Relaxed structures from a DFT study of a vacancy of Mg next to a vacancy of O in MgO (Fm-3m)

They can include metastable forms and reference structures, such as a clean host or a free molecule. Learned potentials proposed many of the starting structures, and made any amorphous part.

A periodic cell (79 Mg and 79 O atoms), relaxed in HSE06:
158
Lattice="4.2019 8.4039 -8.4039 8.4039 8.4039 4.2019 8.4039 -8.4039 4.2019" pbc="T T T"
Mg 4.199 6.371 -6.371
Mg 6.238 8.402 -6.365
O 8.412 4.194 -6.291
O 6.3 6.313 -6.302
O 8.422 8.409 -6.291
Mg 10.311 2.04 -4.203
O 8.341 2.119 -4.205
O 10.56 4.135 -4.203
Mg 4.194 4.217 -4.212
O 6.291 4.21 -4.2
Mg 8.372 4.209 -4.207
O 4.193 6.294 -4.182
Mg 6.286 6.313 -4.212
O 8.412 6.289 -4.205
Mg 10.487 6.327 -4.205
O 6.31 8.409 -4.188
Mg 8.392 8.401 -4.214
O 10.505 8.406 -4.202
O 8.393 10.507 -4.213
Mg 10.507 10.512 -4.204
O 10.489 12.594 -4.208
Mg 10.567 -0.002 -2.165
O 12.604 4.135 -2.156
O 8.39 0.005 -2.093
O 2.053 2.099 -2.052
Mg 4.224 2.091 -2.11
O 6.302 2.104 -2.1
Mg 8.381 2.091 -2.091
O 10.551 2.099 -2.149
O 14.658 2.099 -2.148
O 4.19 4.19 -2.088
Mg 6.302 4.206 -2.1
O 8.415 4.19 -2.113
Mg 10.509 4.186 -2.105
Mg 14.702 4.186 -2.105
O 6.302 6.297 -2.1
Mg 8.404 6.293 -2.106
O 10.517 6.287 -2.117
Mg 12.602 6.327 -2.083
O 14.69 6.287 -2.113
Mg 16.817 6.309 -2.091
Mg 6.302 8.398 -2.1
O 8.409 8.398 -2.116
Mg 10.506 8.407 -2.107
O 12.605 8.406 -2.101
Mg 14.699 8.407 -2.102
Mg 8.408 10.51 -2.122
O 10.505 10.506 -2.112
Mg 12.603 10.512 -2.103
O 14.695 10.506 -2.101
Mg 16.778 10.497 -2.113
Mg 10.515 12.621 -2.121
O 12.599 12.594 -2.085
Mg 14.686 12.621 -2.112
O 12.603 0.039 -1.967
Mg 12.603 2.04 -1.907
Mg 6.308 -2.11 0.001
O 8.407 -2.115 0.009
Mg 10.514 -2.095 -0.01
O 2.234 0.038 0.002
Mg 4.24 -0.026 0.004
O 6.318 -0.006 0.006
Mg 8.415 -0.002 -0.011
O 10.492 0.005 0.019
Mg 12.601 -0.026 0.039
Mg 2.294 2.04 0.002
O 4.264 2.119 0.004
Mg 6.324 2.106 0.005
O 8.415 2.103 -0.01
Mg 10.491 2.093 0.03
Mg 14.716 2.091 0.023
Mg 4.232 4.209 0.006
O 6.314 4.21 -0.001
Mg 8.41 4.217 0.011
O 10.516 4.194 -0.008
Mg 12.6 4.209 0.031
O 14.693 4.19 -0.011
Mg 16.817 4.217 -0.007
Mg 6.318 6.313 0.011
O 8.411 6.294 -0.019
Mg 10.495 6.309 0.011
O 12.601 6.289 -0.008
Mg 14.701 6.293 0
O 16.788 6.294 -0.008
Mg 18.977 6.371 -0.002
Mg 8.407 8.378 -0.038
O 10.516 8.409 -0.018
Mg 12.593 8.401 0.012
O 14.691 8.398 -0.005
Mg 16.769 8.378 -0.003
O 18.775 8.442 -0.001
Mg 10.517 10.497 -0.029
O 12.594 10.507 0.011
Mg 14.685 10.51 -0.004
O 12.602 2.119 0.063
O 8.405 8.442 1.968
Mg 6.307 -4.218 2.106
Mg 10.5 -4.218 2.106
Mg 4.191 -2.095 2.092
O 6.319 -2.116 2.114
Mg 8.407 -2.077 2.084
O 10.492 -2.116 2.118
Mg 12.605 -2.11 2.107
Mg 6.309 0.003 2.103
O 8.404 0.003 2.102
Mg 10.503 0.003 2.108
O 12.6 -0.006 2.117
Mg 4.231 2.093 2.114
O 6.314 2.102 2.102
Mg 8.406 2.108 2.104
O 10.504 2.102 2.113
Mg 12.601 2.106 2.123
O 14.706 2.104 2.101
O 4.193 4.194 2.09
Mg 6.323 4.217 2.113
O 8.41 4.19 2.086
Mg 10.493 4.217 2.122
O 12.606 4.21 2.113
Mg 14.706 4.206 2.101
O 16.806 4.21 2.09
O 6.304 6.313 2.101
O 10.504 6.313 2.104
Mg 12.594 6.313 2.118
O 14.706 6.297 2.101
Mg 16.818 6.313 2.085
O 18.908 6.313 2.099
O 12.619 8.409 2.094
Mg 14.706 8.398 2.101
O 8.404 -4.269 2.157
Mg 8.406 6.371 2.17
Mg 10.442 8.402 2.166
O 16.81 2.119 4.14
O 10.449 -4.269 4.204
Mg 8.403 -4.019 4.202
O 8.403 -2.062 4.202
Mg 10.521 -2.077 4.206
O 12.597 -2.115 4.206
Mg 8.403 0.02 4.202
O 10.504 0.003 4.203
Mg 12.617 -0.002 4.215
O 14.698 0.005 4.189
O 8.403 2.098 4.202
Mg 10.502 2.108 4.205
O 12.615 2.103 4.214
Mg 14.696 2.091 4.18
Mg 8.403 4.196 4.202
O 10.519 4.19 4.209
Mg 12.595 4.217 4.21
O 14.719 4.19 4.214
Mg 16.813 4.209 4.172
O 18.897 4.194 4.211
O 8.403 6.18 4.202
O 12.625 6.294 4.211
Mg 10.435 6.371 4.205
Mg 16.809 2.04 6.11
O 12.586 0.005 6.292
Mg 14.771 -0.002 6.366
O 14.755 2.099 6.351

A periodic cell (79 Mg and 79 O atoms, charge -1, net moment 1 μB), relaxed in HSE06:
158
Lattice="4.2019 8.4039 -8.4039 8.4039 8.4039 4.2019 8.4039 -8.4039 4.2019" pbc="T T T"
Mg 4.204 6.367 -6.368
O 6.305 6.318 -6.319
Mg 6.244 8.404 -6.225
Mg 10.574 2.034 -4.202
O 8.384 2.114 -4.201
O 2.103 4.202 -4.201
Mg 4.198 4.211 -4.208
O 6.301 4.204 -4.201
Mg 8.413 4.19 -4.203
O 10.493 4.22 -4.204
Mg 12.593 4.23 -4.203
O 4.206 6.29 -4.183
Mg 6.292 6.297 -4.194
O 8.396 6.305 -4.206
Mg 10.497 6.302 -4.205
O 6.318 8.404 -4.171
Mg 8.399 8.404 -4.196
O 10.498 8.404 -4.207
O 8.396 10.503 -4.206
Mg 10.497 10.507 -4.205
O 10.493 12.589 -4.204
Mg 12.593 12.578 -4.203
Mg 10.576 0 -2.17
Mg 12.608 2.037 -2.166
Mg 6.31 0 -2.104
O 8.386 0 -2.09
O 2.102 2.087 -2.084
Mg 4.19 2.098 -2.094
O 6.293 2.099 -2.095
Mg 8.418 2.091 -2.113
O 10.512 2.1 -2.103
O 14.708 2.087 -2.117
O 4.198 4.196 -2.095
Mg 6.303 4.199 -2.098
O 8.404 4.196 -2.102
Mg 10.514 4.19 -2.112
O 12.609 4.221 -2.089
Mg 14.698 4.214 -2.096
O 6.304 6.297 -2.097
Mg 8.403 6.294 -2.102
O 10.504 6.304 -2.107
Mg 12.603 6.304 -2.098
O 14.703 6.309 -2.098
Mg 16.82 6.316 -2.087
O 8.407 8.404 -2.106
Mg 10.505 8.404 -2.107
O 12.606 8.404 -2.105
Mg 14.709 8.404 -2.101
Mg 8.403 10.514 -2.102
O 10.504 10.504 -2.107
Mg 12.603 10.504 -2.098
O 14.703 10.499 -2.098
Mg 16.82 10.492 -2.087
Mg 10.514 12.619 -2.112
O 12.609 12.587 -2.089
Mg 14.698 12.595 -2.096
O 12.628 0 -1.965
Mg 6.313 -2.109 0
O 8.406 -2.1 -0.005
Mg 10.517 -2.09 -0.012
Mg 4.27 0 0.002
O 6.308 0 0.003
Mg 8.421 0 -0.015
O 10.496 0 0.014
Mg 12.593 0 0.026
O 4.183 2.09 0.002
Mg 6.313 2.11 0
O 8.406 2.1 -0.005
Mg 10.517 2.091 -0.012
O 12.61 2.114 0.018
Mg 14.696 2.107 0.008
Mg 2.043 2.183 0.001
Mg 4.205 4.213 0.005
O 6.299 4.199 0.002
Mg 8.407 4.207 0.005
O 10.507 4.202 0.001
Mg 12.602 4.194 -0.006
O 14.705 4.2 0.001
Mg 16.816 4.215 -0.001
Mg 6.316 6.312 0.013
O 8.409 6.289 -0.016
Mg 10.494 6.296 -0.008
O 12.6 6.307 0.007
Mg 14.705 6.301 0.004
O 16.788 6.291 0.001
Mg 18.978 6.371 0
Mg 8.394 8.404 -0.024
O 10.522 8.404 -0.03
Mg 12.604 8.404 -0.003
O 14.692 8.404 0.005
Mg 16.797 8.404 0
O 18.777 8.404 0
Mg 10.494 10.512 -0.008
O 12.6 10.502 0.007
Mg 14.705 10.508 0.004
O 8.427 8.404 1.966
Mg 10.447 8.404 2.025
Mg 6.312 -4.212 2.111
O 8.407 -4.181 2.088
Mg 10.496 -4.19 2.097
Mg 4.191 -2.1 2.096
O 6.297 -2.094 2.096
Mg 8.407 -2.098 2.093
O 10.507 -2.096 2.102
Mg 12.608 -2.103 2.107
O 4.182 0 2.091
Mg 6.309 0 2.104
O 8.4 0 2.1
Mg 10.505 0 2.101
O 12.605 0 2.11
Mg 14.706 0 2.109
Mg 4.191 2.1 2.096
O 6.297 2.094 2.096
Mg 8.407 2.099 2.093
O 10.507 2.096 2.102
Mg 12.608 2.104 2.107
O 14.708 2.107 2.105
Mg 6.312 4.212 2.111
O 8.407 4.182 2.088
Mg 10.496 4.191 2.097
O 12.602 4.208 2.107
Mg 14.707 4.205 2.104
O 16.808 4.208 2.1
O 6.309 6.303 2.104
O 10.506 6.318 2.118
Mg 12.594 6.306 2.108
O 14.697 6.305 2.107
Mg 16.821 6.314 2.089
O 18.916 6.304 2.099
O 12.585 8.404 2.116
Mg 8.406 6.367 2.167
O 8.426 -6.164 4.202
O 10.522 -4.168 4.203
O 8.401 -2.088 4.199
Mg 10.511 -2.091 4.205
O 12.612 -2.098 4.206
Mg 8.404 0 4.2
O 10.503 0 4.2
Mg 12.621 0 4.216
O 14.701 0 4.189
O 8.401 2.089 4.199
Mg 10.511 2.092 4.205
O 12.612 2.099 4.206
Mg 14.72 2.092 4.215
O 16.813 2.116 4.186
O 10.522 4.168 4.203
Mg 12.609 4.191 4.207
O 14.703 4.206 4.204
Mg 16.811 4.197 4.207
O 8.426 6.164 4.202
Mg 10.447 6.222 4.203
O 12.587 6.314 4.204
O 12.602 -4.203 6.301
O 12.589 0 6.292
O 14.713 2.101 6.306
O 12.602 4.204 6.301
Mg 14.777 0 6.372
Mg 16.81 2.038 6.369

A periodic cell (79 Mg and 79 O atoms, charge -2), relaxed in HSE06:
158
Lattice="4.2019 8.4039 -8.4039 8.4039 8.4039 4.2019 8.4039 -8.4039 4.2019" pbc="T T T"
Mg 4.204 6.37 -6.37
O 6.302 6.291 -6.292
Mg 6.239 8.404 -6.341
O 8.425 8.404 -6.277
Mg 10.571 2.035 -4.202
O 8.385 2.114 -4.203
Mg 4.198 4.211 -4.208
O 6.301 4.202 -4.199
Mg 8.41 4.193 -4.205
O 10.491 4.222 -4.203
O 4.2 6.29 -4.181
Mg 6.291 6.307 -4.207
O 8.4 6.302 -4.201
Mg 10.497 6.303 -4.205
O 6.314 8.404 -4.181
Mg 8.393 8.404 -4.207
O 10.508 8.404 -4.197
O 8.4 10.507 -4.201
Mg 10.497 10.506 -4.205
O 10.491 12.586 -4.203
Mg 10.571 0 -2.169
Mg 12.608 2.035 -2.168
Mg 6.301 0 -2.097
O 8.384 0 -2.089
O 2.1 2.113 -2.112
Mg 4.19 2.094 -2.09
O 6.302 2.104 -2.101
Mg 8.414 2.092 -2.112
O 10.506 2.101 -2.102
O 14.706 2.113 -2.09
O 4.201 4.202 -2.1
Mg 6.303 4.2 -2.1
O 8.404 4.198 -2.102
Mg 10.514 4.191 -2.111
O 12.605 4.223 -2.088
Mg 14.698 4.2 -2.105
O 6.303 6.3 -2.1
Mg 8.403 6.296 -2.104
O 10.505 6.305 -2.105
Mg 12.603 6.303 -2.095
O 14.704 6.307 -2.101
Mg 16.818 6.312 -2.09
Mg 6.303 8.404 -2.1
O 8.407 8.404 -2.108
Mg 10.506 8.404 -2.101
O 12.609 8.404 -2.103
Mg 14.708 8.404 -2.101
Mg 8.403 10.513 -2.104
O 10.505 10.503 -2.105
Mg 12.603 10.506 -2.095
O 14.704 10.501 -2.101
Mg 16.818 10.496 -2.09
Mg 10.514 12.617 -2.111
O 12.605 12.585 -2.088
Mg 14.698 12.609 -2.105
O 12.606 0 -1.957
O 10.504 -4.197 -0.003
Mg 6.303 -2.103 0
O 8.404 -2.099 -0.004
Mg 10.515 -2.091 -0.011
Mg 4.172 0 0.002
O 6.3 0 0.004
Mg 8.411 0 -0.014
O 10.489 0 0.019
Mg 12.602 0 0.019
Mg 2.038 2.066 0
O 4.224 2.126 0.002
Mg 6.303 2.104 -0.001
O 8.404 2.1 -0.004
Mg 10.515 2.092 -0.011
O 12.604 2.114 0.021
Mg 14.695 2.098 -0.005
Mg 4.199 4.201 0.004
O 6.306 4.207 0.001
Mg 8.407 4.209 0.006
O 10.504 4.198 -0.003
Mg 12.602 4.194 -0.006
O 14.705 4.203 0.003
Mg 16.814 4.211 -0.003
Mg 6.316 6.312 0.011
O 8.406 6.289 -0.021
Mg 10.495 6.306 0.004
O 12.605 6.303 0.002
Mg 14.704 6.299 0.003
O 16.789 6.291 -0.001
Mg 18.975 6.369 -0.001
Mg 8.404 8.404 -0.02
O 10.52 8.404 -0.02
Mg 12.598 8.404 0.008
O 14.701 8.404 -0.005
Mg 16.792 8.404 -0.001
O 18.769 8.404 -0.001
Mg 10.495 10.502 0.004
O 12.605 10.506 0.002
Mg 14.704 10.509 0.003
O 8.405 8.404 1.956
O 4.202 -4.205 2.102
Mg 6.312 -4.211 2.11
O 8.404 -4.179 2.087
Mg 10.495 -4.204 2.105
Mg 4.191 -2.094 2.091
O 6.305 -2.098 2.102
Mg 8.404 -2.1 2.094
O 10.504 -2.097 2.104
Mg 12.607 -2.106 2.104
Mg 6.299 0 2.098
O 8.4 0 2.103
Mg 10.503 0 2.1
O 12.603 0 2.109
Mg 4.191 2.095 2.091
O 6.305 2.099 2.102
Mg 8.404 2.101 2.094
O 10.504 2.097 2.104
Mg 12.607 2.107 2.104
O 14.707 2.105 2.102
Mg 6.312 4.211 2.11
O 8.404 4.18 2.087
Mg 10.495 4.205 2.105
O 12.605 4.203 2.102
Mg 14.706 4.204 2.102
O 16.808 4.207 2.1
O 6.305 6.303 2.101
O 10.504 6.291 2.09
Mg 12.593 6.311 2.112
O 14.706 6.3 2.101
Mg 16.818 6.312 2.09
O 18.909 6.304 2.1
Mg 10.442 8.404 2.14
O 12.627 8.404 2.08
Mg 8.407 6.369 2.168
O 8.405 -6.157 4.202
Mg 8.401 -4.181 4.202
O 10.519 -4.179 4.203
O 8.404 -2.089 4.202
Mg 10.511 -2.1 4.204
O 12.61 -2.099 4.203
Mg 8.403 0 4.202
O 10.503 0 4.199
Mg 12.62 0 4.212
O 14.696 0 4.182
O 8.404 2.09 4.202
Mg 10.511 2.1 4.204
O 12.61 2.1 4.203
Mg 14.72 2.093 4.213
O 16.809 2.115 4.181
Mg 8.401 4.182 4.202
O 10.519 4.18 4.203
Mg 12.603 4.204 4.206
O 14.71 4.197 4.203
Mg 16.811 4.196 4.208
O 8.405 6.158 4.202
Mg 10.442 6.339 4.202
O 12.628 6.279 4.204
O 12.606 -4.198 6.304
O 12.589 0 6.288
O 14.708 2.101 6.303
Mg 14.775 0 6.37
Mg 16.811 2.035 6.37

A periodic cell (79 Mg and 79 O atoms), relaxed in DD-r2SCAN (33.3% exact exchange):
158
Lattice="4.1658 8.3316 -8.3316 8.3316 8.3316 4.1658 8.3316 -8.3316 4.1658" pbc="T T T"
Mg 4.162 6.316 -6.315
Mg 6.185 8.329 -6.308
O 8.339 4.158 -6.236
O 6.246 6.258 -6.247
O 8.349 8.337 -6.237
Mg 10.224 2.022 -4.166
O 8.269 2.1 -4.167
O 10.468 4.101 -4.166
Mg 4.158 4.18 -4.175
O 6.237 4.173 -4.163
Mg 8.301 4.173 -4.17
Mg 12.496 4.347 -4.165
O 8.339 6.235 -4.168
Mg 6.232 6.258 -4.175
Mg 10.397 6.272 -4.168
O 12.496 6.288 -4.165
O 6.255 8.337 -4.152
Mg 8.319 8.329 -4.177
O 10.414 8.334 -4.165
Mg 12.496 8.352 -4.165
O 8.321 10.417 -4.176
Mg 10.416 10.422 -4.167
O 12.496 10.411 -4.165
O 10.399 12.486 -4.171
Mg 12.496 12.491 -4.165
O 12.496 14.459 -4.165
O 4.157 6.241 -4.146
O 8.318 0.006 -2.074
Mg 10.474 -0.003 -2.144
Mg 4.186 2.073 -2.091
O 6.248 2.086 -2.082
Mg 8.31 2.073 -2.072
O 10.459 2.082 -2.128
O 14.533 2.082 -2.127
O 12.495 4.101 -2.136
O 4.153 4.154 -2.07
Mg 6.248 4.169 -2.082
O 8.342 4.154 -2.094
Mg 10.417 4.151 -2.085
Mg 14.576 4.151 -2.085
O 6.248 6.244 -2.082
Mg 8.33 6.24 -2.087
O 10.426 6.234 -2.098
O 14.563 6.234 -2.094
Mg 12.493 6.272 -2.065
Mg 16.673 6.255 -2.072
Mg 6.248 8.326 -2.082
O 8.335 8.326 -2.097
Mg 10.415 8.335 -2.088
O 12.496 8.334 -2.082
Mg 14.573 8.335 -2.083
Mg 8.335 10.42 -2.103
O 10.414 10.415 -2.093
Mg 12.494 10.422 -2.084
O 14.568 10.415 -2.082
Mg 16.634 10.407 -2.094
Mg 10.424 12.513 -2.101
O 12.49 12.487 -2.067
Mg 14.56 12.513 -2.092
O 12.495 0.038 -1.951
O 2.036 2.082 -2.035
Mg 12.495 2.022 -1.892
O 10.402 -4.173 0.01
Mg 6.253 -2.092 0.001
O 8.334 -2.097 0.009
Mg 10.423 -2.076 -0.009
O 2.213 0.038 0.003
Mg 4.203 -0.025 0.005
O 6.263 -0.006 0.006
Mg 8.342 -0.002 -0.01
O 10.403 0.005 0.019
Mg 12.493 -0.025 0.039
Mg 2.272 2.022 0.003
O 4.226 2.1 0.004
Mg 6.269 2.088 0.006
O 8.342 2.086 -0.008
Mg 10.401 2.075 0.029
Mg 14.589 2.073 0.022
Mg 4.194 4.173 0.006
O 6.259 4.173 0
Mg 8.337 4.18 0.011
O 10.425 4.158 -0.007
Mg 12.491 4.173 0.031
O 14.567 4.154 -0.01
Mg 16.672 4.18 -0.005
O 8.338 6.241 -0.018
O 12.493 6.235 -0.007
Mg 14.574 6.24 0.001
O 16.643 6.24 -0.006
Mg 6.263 6.258 0.012
Mg 10.404 6.255 0.012
Mg 18.813 6.316 -0.001
Mg 8.334 8.307 -0.037
O 10.424 8.337 -0.017
Mg 12.484 8.329 0.012
O 14.563 8.326 -0.004
Mg 16.624 8.307 -0.002
O 18.614 8.37 0
Mg 10.426 10.407 -0.027
O 12.485 10.417 0.011
Mg 14.558 10.42 -0.003
O 12.494 2.1 0.062
O 8.332 8.37 1.953
Mg 6.251 -4.18 2.088
O 8.331 -4.23 2.138
Mg 10.41 -4.18 2.087
Mg 4.154 -2.076 2.074
O 6.263 -2.098 2.096
Mg 8.334 -2.06 2.067
O 10.401 -2.098 2.1
Mg 12.497 -2.092 2.089
Mg 6.254 0.003 2.085
O 8.331 0.003 2.084
Mg 10.412 0.003 2.091
O 12.492 -0.006 2.1
Mg 4.193 2.075 2.096
O 6.259 2.084 2.084
Mg 8.333 2.09 2.086
O 10.413 2.084 2.095
Mg 12.492 2.088 2.105
O 14.579 2.086 2.084
O 4.156 4.158 2.073
Mg 6.267 4.181 2.095
O 8.337 4.155 2.07
Mg 10.403 4.181 2.104
O 12.498 4.173 2.095
Mg 14.579 4.169 2.084
O 16.661 4.173 2.073
O 14.579 6.244 2.084
O 6.249 6.258 2.083
O 10.414 6.258 2.085
Mg 12.486 6.258 2.099
Mg 16.673 6.258 2.069
O 18.744 6.258 2.083
Mg 10.352 8.329 2.147
O 12.509 8.337 2.077
Mg 14.579 8.326 2.084
Mg 8.333 6.316 2.152
Mg 14.57 2.073 4.146
O 16.665 2.1 4.106
Mg 16.667 4.172 4.137
O 10.359 -4.23 4.168
Mg 10.43 -2.06 4.17
O 12.488 -2.096 4.171
O 10.413 0.002 4.168
Mg 12.508 -0.002 4.179
O 14.572 0.006 4.155
Mg 10.411 2.09 4.17
O 12.506 2.085 4.178
O 10.428 4.155 4.173
Mg 12.486 4.18 4.174
O 14.591 4.154 4.178
O 12.515 6.241 4.175
Mg 10.346 6.316 4.169
Mg 16.664 2.022 6.06
O 12.478 0.005 6.239
Mg 14.642 -0.003 6.311
O 14.626 2.082 6.295

A periodic cell (79 Mg and 79 O atoms, charge -1, net moment 1 μB), relaxed in DD-r2SCAN (33.3% exact exchange):
158
Lattice="4.1658 8.3316 -8.3316 8.3316 8.3316 4.1658 8.3316 -8.3316 4.1658" pbc="T T T"
Mg 8.321 6.249 -6.252
Mg 4.166 6.311 -6.312
O 6.25 6.263 -6.263
Mg 8.321 10.414 -6.252
Mg 6.19 8.332 -6.173
Mg 10.482 2.016 -4.165
O 8.312 2.095 -4.164
O 2.084 4.166 -4.164
Mg 4.162 4.174 -4.171
O 6.246 4.168 -4.165
Mg 8.339 4.154 -4.166
O 10.403 4.182 -4.167
Mg 12.485 4.194 -4.166
Mg 6.237 6.243 -4.158
Mg 10.406 6.247 -4.168
O 8.323 6.251 -4.169
Mg 8.326 8.332 -4.16
O 10.407 8.332 -4.17
O 8.323 10.413 -4.169
Mg 10.406 10.416 -4.168
O 10.403 12.481 -4.167
Mg 12.485 12.47 -4.166
O 4.169 6.237 -4.148
O 6.262 8.332 -4.135
Mg 10.483 0 -2.15
Mg 6.255 0 -2.085
O 8.314 0 -2.071
Mg 12.498 2.02 -2.146
O 2.084 2.069 -2.066
Mg 4.154 2.081 -2.076
O 6.239 2.081 -2.076
Mg 8.344 2.073 -2.094
O 10.42 2.082 -2.084
O 14.582 2.069 -2.097
O 4.162 4.16 -2.077
Mg 6.249 4.163 -2.08
O 8.331 4.161 -2.083
Mg 10.423 4.153 -2.093
O 12.5 4.184 -2.071
Mg 14.571 4.176 -2.078
O 6.249 6.243 -2.078
Mg 8.33 6.24 -2.084
O 10.413 6.25 -2.088
Mg 12.494 6.25 -2.079
O 14.576 6.254 -2.079
Mg 16.674 6.261 -2.069
O 8.334 8.332 -2.088
Mg 10.414 8.332 -2.088
O 12.497 8.332 -2.087
Mg 14.582 8.332 -2.083
Mg 8.33 10.423 -2.084
O 10.413 10.414 -2.088
Mg 12.494 10.414 -2.079
O 14.576 10.409 -2.079
Mg 16.674 10.402 -2.069
Mg 10.423 12.51 -2.093
O 12.5 12.479 -2.071
Mg 14.571 12.487 -2.078
O 12.519 0 -1.948
Mg 6.258 -2.091 0
O 8.332 -2.082 -0.004
Mg 10.425 -2.073 -0.011
Mg 4.232 0 0.002
O 6.253 0 0.004
Mg 8.347 0 -0.014
O 10.405 0 0.014
Mg 12.485 0 0.027
O 4.147 2.072 0.002
Mg 6.258 2.091 0
O 8.332 2.082 -0.004
Mg 10.425 2.073 -0.012
O 12.501 2.095 0.018
Mg 14.569 2.088 0.008
Mg 2.025 2.161 0.001
Mg 4.168 4.176 0.006
O 6.244 4.162 0.003
Mg 8.334 4.171 0.006
O 10.415 4.166 0.001
Mg 12.493 4.158 -0.006
O 14.578 4.164 0.001
Mg 16.671 4.178 -0.001
O 8.336 6.235 -0.015
Mg 10.403 6.242 -0.007
Mg 14.578 6.246 0.004
O 16.644 6.237 0.001
Mg 6.26 6.257 0.014
O 12.491 6.252 0.008
Mg 18.814 6.315 0
Mg 8.321 8.332 -0.023
O 10.43 8.332 -0.028
Mg 12.495 8.332 -0.002
O 14.565 8.332 0.006
Mg 16.651 8.332 0.001
O 18.616 8.332 0.001
Mg 10.403 10.421 -0.007
O 12.491 10.411 0.008
Mg 14.578 10.417 0.004
O 8.353 8.332 1.951
Mg 10.356 8.332 2.01
Mg 6.257 -4.176 2.093
Mg 10.405 -4.156 2.079
O 8.334 -4.146 2.072
O 6.242 -2.076 2.078
Mg 8.334 -2.08 2.076
O 10.415 -2.078 2.085
Mg 12.498 -2.085 2.089
O 4.146 0 2.073
Mg 6.254 0 2.087
O 8.327 0 2.083
Mg 10.414 0 2.084
O 12.496 0 2.093
Mg 14.578 0 2.092
O 6.242 2.076 2.078
Mg 8.334 2.081 2.076
O 10.415 2.078 2.085
Mg 12.498 2.085 2.089
O 14.581 2.089 2.088
O 8.334 4.146 2.072
Mg 6.257 4.176 2.093
Mg 10.405 4.156 2.079
O 12.493 4.171 2.089
Mg 14.58 4.168 2.086
O 16.662 4.171 2.083
O 6.253 6.248 2.085
O 18.752 6.249 2.082
Mg 8.332 6.311 2.148
O 10.416 6.263 2.1
Mg 12.485 6.251 2.09
O 14.57 6.251 2.089
Mg 16.676 6.259 2.072
O 12.477 8.332 2.098
O 8.352 -6.112 4.167
O 10.43 -4.133 4.167
O 8.328 -2.071 4.164
Mg 10.42 -2.074 4.169
O 12.503 -2.081 4.17
Mg 8.331 0 4.165
O 10.412 0 4.164
Mg 12.512 0 4.18
O 14.574 0 4.155
O 8.328 2.071 4.164
Mg 10.42 2.074 4.169
O 12.503 2.081 4.17
Mg 14.592 2.074 4.18
O 16.668 2.096 4.151
O 10.43 4.133 4.167
Mg 12.5 4.155 4.171
O 14.575 4.169 4.168
Mg 16.665 4.161 4.172
O 8.352 6.112 4.167
Mg 10.357 6.171 4.167
O 12.478 6.26 4.168
O 12.493 -4.167 6.247
O 12.48 0 6.239
O 12.493 4.167 6.247
Mg 14.649 0 6.317
Mg 16.663 2.021 6.313
O 14.585 2.084 6.251
